Relaxed surfaces of Mo2O3 (P4/mbm)

Miller indices refer to the conventional cell with roughly a = 9.6 Å, c = 2.9 Å. A slab's termination, or an adsorbate's site, needn't be the most stable one. Unless it was free, the lattice is the bulk crystal's, which may come from another functional.

A (110) slab (16 Mo and 24 O atoms), relaxed in r2SCAN:
40
Lattice="2.9261 0 0 0 13.5252 0 0 0 26.8347" pbc="T T F"
O 0 3.381 7.425
O 1.463 8.838 7.963
O 1.463 11.45 7.963
Mo 0 10.144 8.223
Mo 1.463 3.381 8.638
O 1.463 1.284 8.715
O 1.463 5.479 8.715
Mo 0 1.447 10.044
Mo 0 5.316 10.044
O 0 7.399 10.086
Mo 1.463 8.785 10.088
Mo 1.463 11.503 10.088
O 0 12.889 10.086
O 1.463 1.312 11.379
Mo 1.463 3.381 11.353
O 1.463 5.45 11.379
Mo 0 10.144 12.006
O 1.463 8.799 12.132
O 1.463 11.489 12.132
O 0 3.381 12.773
O 0 10.144 14.062
O 1.463 2.036 14.703
O 1.463 4.726 14.703
Mo 0 3.381 14.829
O 1.463 8.075 15.456
Mo 1.463 10.144 15.482
O 1.463 12.213 15.456
O 0 0.637 16.749
Mo 1.463 2.022 16.747
Mo 1.463 4.74 16.747
O 0 6.126 16.749
Mo 0 8.209 16.791
Mo 0 12.078 16.791
O 1.463 8.046 18.119
O 1.463 12.242 18.119
Mo 1.463 10.144 18.197
Mo 0 3.381 18.612
O 1.463 2.075 18.872
O 1.463 4.687 18.872
O 0 10.144 19.41

A (210) slab (24 Mo and 36 O atoms), relaxed in r2SCAN with the first 32 atoms held:
60
Lattice="2.9261 0 0 0 21.3853 0 0 0 30.2671" pbc="T T F"
Mo 1.463 20.961 11.169
Mo 1.463 5.141 11.609
O 1.463 1.547 11.815
O 1.463 11.284 12.253
Mo 1.463 7.69 12.458
O 0 20.517 12.5
O 0 9.021 12.902
Mo 1.463 13.256 12.898
O 1.463 4.496 13.581
Mo 0 10.995 13.56
O 1.463 15.22 13.565
Mo 0 5.804 13.87
O 1.463 18.639 13.921
O 1.463 7.023 14.423
Mo 0 19.859 14.475
O 1.463 10.442 14.78
Mo 0 14.667 14.784
O 1.463 21.166 14.764
Mo 1.463 12.406 15.446
O 0 16.642 15.442
O 0 5.145 15.844
Mo 1.463 17.973 15.886
O 1.463 14.378 16.092
O 1.463 2.73 16.53
Mo 1.463 20.521 16.735
O 0 11.963 16.777
O 0 0.467 17.179
Mo 1.463 4.702 17.175
Mo 0 2.441 17.837
O 1.463 6.666 17.842
O 1.463 17.327 17.858
Mo 0 18.635 18.147
O 0 0.842 7.375
O 1.463 19.769 7.991
Mo 1.463 0.459 8.541
O 1.463 2.391 9.273
Mo 0 19.619 9.312
O 1.463 5.84 9.615
Mo 0 7.004 10.264
O 1.463 8.325 10.443
Mo 0 1.823 10.501
O 1.463 18.963 10.476
O 0 3.811 11.17
O 0 13.643 11.741
O 1.463 10.104 18.197
Mo 0 11.337 18.749
O 1.463 19.794 18.779
O 1.463 1.877 19.048
O 1.463 12.655 19.033
Mo 0 6.127 19.058
O 0 8.124 19.692
Mo 1.463 3.847 19.766
Mo 1.463 9.45 20.139
O 1.463 5.858 20.366
O 0 3.465 20.919
Mo 1.463 12.079 21.021
O 0 13.246 21.413
O 1.463 8.805 22.167
Mo 0 10.126 22.333
O 1.463 11.274 23.01

A (100) slab (16 Mo and 24 O atoms), relaxed in r2SCAN:
40
Lattice="2.9261 0 0 0 9.5638 0 0 0 33.7431" pbc="T T F"
O 1.463 4.185 7.276
O 0 6.66 7.816
Mo 0 3.463 8.396
Mo 1.463 5.798 8.691
O 1.463 2.363 9.143
O 1.463 7.211 10.205
Mo 1.463 3.852 10.66
Mo 0 6.165 11.053
O 0 2.863 11.651
O 1.463 0.531 12.075
O 1.463 5.31 12.099
O 0 7.619 12.531
Mo 0 1.371 13.123
Mo 1.463 8.615 13.528
O 1.463 2.407 13.97
O 1.463 7.148 14.991
Mo 1.463 0.938 15.434
Mo 0 8.181 15.844
O 0 1.929 16.433
O 1.463 4.244 16.858
O 1.463 9.026 16.885
O 0 6.71 17.31
Mo 0 3.399 17.899
Mo 1.463 5.72 18.309
O 1.463 2.366 18.752
O 1.463 7.189 19.773
Mo 1.463 3.833 20.215
Mo 0 6.153 20.62
O 0 2.837 21.212
O 1.463 0.528 21.644
O 1.463 5.313 21.668
O 0 7.645 22.092
Mo 0 1.383 22.69
Mo 1.463 8.634 23.083
O 1.463 2.429 23.538
O 1.463 7.145 24.6
Mo 1.463 1.017 25.052
Mo 0 8.245 25.347
O 0 1.878 25.927
O 1.463 8.967 26.467
